Relaxed structures: I41/amd Sn(110) on P42/mnm RuO2(110)

9 cells of Sn(110) on 6 of RuO2(110), with [1-13] along [001]; the film is strained by +1.6% and −1.8% in the plane and +0.3% along its normal. The learned potential PET-MAD placed the film on the substrate, for up to three pairs of terminations. DFT then relaxed up to 6 Å on each side of the interface, with the rest of the substrate held and the rest of the film rigid, and the same atoms of each slab alone.

The interface (O96Ru48Sn54), relaxed in r2SCAN+rVV10:
198
Lattice="-6.2205 0 0 -3.1103 -18.9585 0 0 0 38.4" pbc="T T F"
O -6.225 -18.954 7.329
O -3.115 -18.954 7.329
O -6.225 -12.634 7.329
O -3.115 -12.634 7.329
O -6.225 -6.315 7.329
O -3.115 -6.315 7.329
Ru -7.778 -12.638 8.421
Ru -4.668 -12.638 8.421
Ru -4.668 -6.319 8.421
Ru -1.557 -6.319 8.421
Ru -4.668 0.001 8.421
Ru -1.557 0.001 8.421
O -7.775 -16.998 8.454
O -4.664 -16.998 8.454
O -7.773 -14.596 8.452
O -4.663 -14.596 8.452
O -7.775 -10.678 8.454
O -4.664 -10.678 8.454
O -4.663 -8.276 8.452
O -1.553 -8.276 8.452
O -4.664 -4.359 8.454
O -1.554 -4.359 8.454
O -4.663 -1.957 8.452
O -1.553 -1.957 8.452
Ru -6.218 -15.796 8.598
Ru -3.108 -15.796 8.598
Ru -6.218 -9.477 8.598
Ru -3.108 -9.477 8.598
Ru -6.218 -3.158 8.598
Ru -3.108 -3.158 8.598
O -6.219 -12.638 9.711
O -3.109 -12.638 9.711
O -6.219 -6.318 9.711
O -3.109 -6.318 9.711
O -6.219 0.001 9.711
O -3.109 0.001 9.711
O -6.222 -15.799 10.467
O -3.111 -15.799 10.467
O -6.222 -9.48 10.467
O -3.111 -9.48 10.467
O -6.222 -3.16 10.467
O -3.111 -3.16 10.467
Ru -9.329 -18.956 11.651
Ru -6.219 -18.956 11.651
O -7.774 -17.738 11.666
O -4.664 -17.738 11.666
Ru -7.776 -15.798 11.681
Ru -4.666 -15.798 11.681
O -7.774 -13.858 11.667
O -4.664 -13.858 11.667
Ru -6.219 -12.637 11.651
Ru -3.109 -12.637 11.651
O -7.774 -11.418 11.666
O -4.664 -11.418 11.666
Ru -4.666 -9.479 11.681
Ru -1.555 -9.479 11.681
O -4.664 -7.539 11.667
O -1.553 -7.539 11.667
Ru -6.219 -6.317 11.651
Ru -3.109 -6.317 11.651
O -4.664 -5.099 11.666
O -1.554 -5.099 11.666
Ru -4.666 -3.159 11.681
Ru -1.555 -3.159 11.681
O -4.664 -1.219 11.667
O -1.553 -1.219 11.667
O -6.221 -15.799 12.9
O -3.11 -15.799 12.9
O -6.22 -9.479 12.9
O -3.11 -9.479 12.9
O -6.221 -3.16 12.9
O -3.11 -3.16 12.9
O -6.221 -12.639 13.601
O -3.11 -12.639 13.601
O -6.22 -6.319 13.601
O -3.11 -6.319 13.601
O -3.11 0 13.601
O 0 0 13.601
O -7.782 -17.025 14.841
O -4.673 -17.023 14.845
Ru -6.231 -15.792 14.829
Ru -3.118 -15.794 14.836
O -7.785 -14.568 14.826
O -4.67 -14.567 14.826
O -7.777 -10.709 14.836
O -4.657 -10.709 14.836
Ru -6.217 -9.48 14.814
Ru -3.106 -9.476 14.819
O -4.663 -8.247 14.816
O -1.551 -8.247 14.817
Ru -4.668 -6.32 14.847
Ru -1.552 -6.32 14.844
O -4.659 -4.385 14.848
O -1.555 -4.388 14.838
Ru -6.221 -3.162 14.839
Ru -3.103 -3.159 14.842
O -4.663 -1.933 14.841
O -1.551 -1.931 14.829
Ru -4.666 -0.003 14.822
Ru -1.555 0.001 14.822
Ru -7.783 -12.64 14.853
Ru -4.658 -12.639 14.859
O -3.112 -18.956 16.008
O -3.11 -0.009 16.021
O -6.216 -12.657 16.06
O -3.115 -12.672 16.088
O -6.217 -6.285 16.061
O -3.112 -6.295 16.054
O -6.209 -9.439 16.723
O -3.104 -9.412 16.729
O -6.245 -15.719 16.753
O -3.128 -15.729 16.766
O -6.234 -3.171 16.775
O -3.08 -3.143 16.778
Ru -3.125 -18.931 17.946
O -7.777 -17.666 17.95
O -4.701 -17.708 17.921
Ru -4.702 -15.823 17.942
O -7.761 -11.327 17.912
Ru -7.75 -9.411 17.915
Ru -4.67 -9.421 17.916
Ru -4.659 -3.084 17.944
Ru -6.247 -18.902 17.959
Ru -7.785 -15.735 17.974
Ru -6.238 -12.579 17.999
O -4.672 -11.347 17.963
O -4.678 -7.512 17.995
O -1.528 -7.509 17.97
Ru -6.212 -6.275 18.037
Ru -3.099 -6.274 18.007
Ru -1.535 -3.16 18.018
O -4.701 -1.18 17.98
O -1.536 -1.218 18.028
O -7.755 -13.818 18.14
Ru -3.091 -12.57 18.105
O -1.562 -5.062 18.104
O -4.64 -5.033 18.113
O -4.699 -13.858 18.272
O -6.192 -9.44 19.23
O -6.231 -15.847 19.274
O -3.113 -9.375 19.345
O -6.141 -3.112 19.318
O -3.168 -15.886 19.374
O -3.181 -2.976 19.444
Sn -2.993 -17.883 20.403
Sn -3.857 -14.139 20.391
Sn -2.939 -11.215 20.416
Sn -2.705 -1.088 20.353
Sn -6.201 -11.083 20.518
Sn -3.13 -7.498 20.459
Sn -4.815 -3.895 20.738
Sn -6.539 -6.498 20.784
Sn -6.478 -16.923 20.994
Sn -0.796 -2.109 22.248
Sn -7.228 -8.958 22.543
Sn -8.13 -14.966 22.705
Sn -2.032 -4.768 22.668
Sn -5.727 -13.082 22.865
Sn -4.347 -1.112 22.854
Sn -4.138 -17.147 22.975
Sn -4.585 -6.951 23.028
Sn -3.332 -11.009 23.246
Sn -6.086 -15.82 24.806
Sn -5.136 -9.459 24.817
Sn -3.795 -3.249 24.838
Sn -8.231 -18.009 24.907
Sn -3.589 -13.822 24.886
Sn -2.241 -7.409 24.934
Sn -6.253 -5.217 24.868
Sn -1.422 -1.089 24.941
Sn -7.27 -11.644 24.958
Sn -5.54 -18.085 26.937
Sn -3.121 -15.978 26.937
Sn -6.922 -13.872 26.937
Sn -4.503 -11.765 26.937
Sn -2.084 -9.659 26.937
Sn -5.886 -7.552 26.937
Sn -3.466 -5.446 26.937
Sn -1.047 -3.339 26.937
Sn -4.849 -1.233 26.937
Sn -7.448 -17.041 29.091
Sn -5.029 -14.935 29.091
Sn -2.61 -12.828 29.091
Sn -6.411 -10.722 29.091
Sn -3.992 -8.615 29.091
Sn -1.573 -6.509 29.091
Sn -5.374 -4.402 29.091
Sn -2.955 -2.296 29.091
Sn -0.536 -0.189 29.091
Sn -4.324 -17.037 31.07
Sn -8.125 -14.93 31.07
Sn -5.706 -12.823 31.07
Sn -3.287 -10.717 31.07
Sn -7.089 -8.611 31.07
Sn -4.67 -6.504 31.07
Sn -2.25 -4.397 31.07
Sn -6.052 -2.291 31.07
Sn -3.633 -0.184 31.07

The strained slab of I41/amd Sn(110) alone (Sn54), relaxed in r2SCAN+rVV10:
54
Lattice="-6.2205 0 0 -3.1103 -18.9585 0 0 0 24" pbc="T T F"
Sn -9.214 -18.938 6.842
Sn -6.794 -16.832 6.842
Sn -4.378 -14.726 6.841
Sn -8.176 -12.618 6.843
Sn -5.759 -10.512 6.842
Sn -3.34 -8.405 6.842
Sn -7.141 -6.3 6.841
Sn -4.721 -4.192 6.843
Sn -2.3 -2.086 6.842
Sn -4.321 -17.098 8.77
Sn -8.123 -14.992 8.77
Sn -5.703 -12.885 8.771
Sn -3.285 -10.778 8.77
Sn -7.086 -8.672 8.77
Sn -4.668 -6.565 8.77
Sn -2.247 -4.459 8.77
Sn -6.049 -2.352 8.771
Sn -3.63 -0.246 8.77
Sn -8.352 -17.868 10.968
Sn -5.933 -15.762 10.968
Sn -3.513 -13.656 10.968
Sn -7.316 -11.549 10.968
Sn -4.897 -9.443 10.968
Sn -2.478 -7.337 10.968
Sn -6.28 -5.23 10.968
Sn -3.859 -3.123 10.968
Sn -1.441 -1.017 10.968
Sn -5.664 -18.034 13.001
Sn -3.245 -15.928 13.001
Sn -7.046 -13.821 13.001
Sn -4.627 -11.715 13.001
Sn -2.208 -9.608 13.001
Sn -6.009 -7.502 13.001
Sn -3.59 -5.395 13.001
Sn -1.171 -3.289 13.001
Sn -4.973 -1.182 13.001
Sn -7.571 -16.991 15.155
Sn -5.152 -14.884 15.155
Sn -2.733 -12.778 15.155
Sn -6.535 -10.671 15.155
Sn -4.115 -8.565 15.155
Sn -1.696 -6.458 15.155
Sn -5.498 -4.352 15.155
Sn -3.079 -2.245 15.155
Sn -0.66 -0.139 15.155
Sn -4.448 -16.986 17.134
Sn -8.249 -14.88 17.134
Sn -5.83 -12.773 17.134
Sn -3.411 -10.667 17.134
Sn -7.212 -8.56 17.134
Sn -4.793 -6.454 17.134
Sn -2.374 -4.347 17.134
Sn -6.176 -2.241 17.134
Sn -3.756 -0.134 17.134
